Relaxed crystal structures

HfFeAl (Cmcm), relaxed in r2SCAN:
{"group": "Cmcm", "cell": {"a": 5.162, "b": 8.812, "c": 8.287}, "sites": [["Hf", "8f", 0, 0.3295, 0.0584], ["Fe", "4a", 0, 0, 0], ["Fe", "4c", 0, 0.8341, 0.25], ["Al", "8g", 0.2503, 0.0829, 0.25]]}

Fe5Co6Si (Immm), relaxed in r2SCAN:
{"group": "Immm", "cell": {"a": 3.999, "b": 5.653, "c": 12.004}, "sites": [["Fe", "2a", 0, 0, 0], ["Fe", "4i", 0, 0, 0.3333], ["Fe", "4j", 0.5, 0, 0.1668], ["Co", "4h", 0, 0.2485, 0.5], ["Co", "8l", 0, 0.2503, 0.1664], ["Si", "2d", 0.5, 0, 0.5]]}
